Relaxed structures: Fm-3m Cu(111) on Cc Cu2GeSe3(010)

15 cells of Cu(111) on 2 of Cu2GeSe3(010), with [1-32] along [001]; the film is strained by +3.0% and +1.7% in the plane and −1.6% along its normal. The learned potential PET-MAD placed the film on the substrate, for up to three pairs of terminations. DFT then relaxed up to 6 Å on each side of the interface, with the rest of the substrate held and the rest of the film rigid, and the same atoms of each slab alone.

The strained slab of Fm-3m Cu(111) alone (Cu90), relaxed in r2SCAN+rVV10:
90
Lattice="2.2289 6.4211 0 -11.28 6.4211 0 0 0 23.04" pbc="T T F"
Cu -0.064 0.456 6.501
Cu -2.32 1.74 6.501
Cu -4.576 3.025 6.501
Cu -0.073 3.024 6.501
Cu -6.832 4.309 6.501
Cu -2.328 4.309 6.501
Cu -9.088 5.593 6.5
Cu -4.585 5.593 6.501
Cu -0.081 5.593 6.5
Cu -6.841 6.878 6.501
Cu -2.338 6.877 6.501
Cu -9.097 8.162 6.5
Cu -4.594 8.162 6.501
Cu -6.85 9.446 6.501
Cu -9.107 10.73 6.501
Cu -1.557 3.031 8.492
Cu -3.812 4.316 8.492
Cu 0.69 4.314 8.492
Cu -6.069 5.6 8.492
Cu -1.565 5.6 8.491
Cu -8.325 6.883 8.492
Cu -3.822 6.884 8.492
Cu 0.681 6.884 8.492
Cu -10.581 8.167 8.491
Cu -6.078 8.168 8.492
Cu -1.575 8.168 8.492
Cu -8.334 9.452 8.492
Cu -3.831 9.452 8.492
Cu -6.087 10.736 8.491
Cu -8.343 12.02 8.492
Cu -0.784 1.76 10.506
Cu -3.04 3.044 10.506
Cu -5.296 4.328 10.506
Cu -0.793 4.328 10.506
Cu -7.552 5.612 10.506
Cu -3.048 5.613 10.505
Cu 1.454 5.612 10.506
Cu -9.808 6.896 10.506
Cu -5.305 6.896 10.506
Cu -0.802 6.897 10.506
Cu -7.561 8.18 10.506
Cu -3.058 8.181 10.506
Cu -9.817 9.465 10.506
Cu -5.314 9.465 10.506
Cu -7.57 10.749 10.505
Cu -0.018 0.475 12.522
Cu -2.274 1.76 12.522
Cu -4.53 3.044 12.522
Cu -0.027 3.044 12.522
Cu -6.786 4.328 12.522
Cu -2.283 4.328 12.522
Cu -9.042 5.612 12.522
Cu -4.539 5.612 12.522
Cu -0.036 5.612 12.522
Cu -6.795 6.896 12.522
Cu -2.292 6.897 12.522
Cu -9.051 8.181 12.522
Cu -4.548 8.181 12.522
Cu -6.804 9.465 12.522
Cu -9.06 10.749 12.522
Cu -1.515 3.053 14.524
Cu -3.771 4.337 14.524
Cu 0.732 4.337 14.524
Cu -6.027 5.621 14.524
Cu -1.524 5.621 14.524
Cu -8.283 6.905 14.524
Cu -3.78 6.905 14.524
Cu 0.723 6.905 14.524
Cu -10.539 8.19 14.524
Cu -6.036 8.19 14.524
Cu -1.533 8.19 14.524
Cu -8.292 9.474 14.524
Cu -3.789 9.474 14.524
Cu -6.045 10.758 14.524
Cu -8.301 12.042 14.524
Cu -0.752 1.77 16.515
Cu -3.008 3.054 16.515
Cu -5.264 4.339 16.515
Cu -0.761 4.339 16.515
Cu -7.52 5.623 16.515
Cu -3.017 5.623 16.515
Cu 1.486 5.623 16.515
Cu -9.776 6.907 16.515
Cu -5.273 6.907 16.515
Cu -0.77 6.907 16.515
Cu -7.529 8.191 16.515
Cu -3.026 8.191 16.515
Cu -9.785 9.476 16.515
Cu -5.282 9.476 16.515
Cu -7.538 10.76 16.515
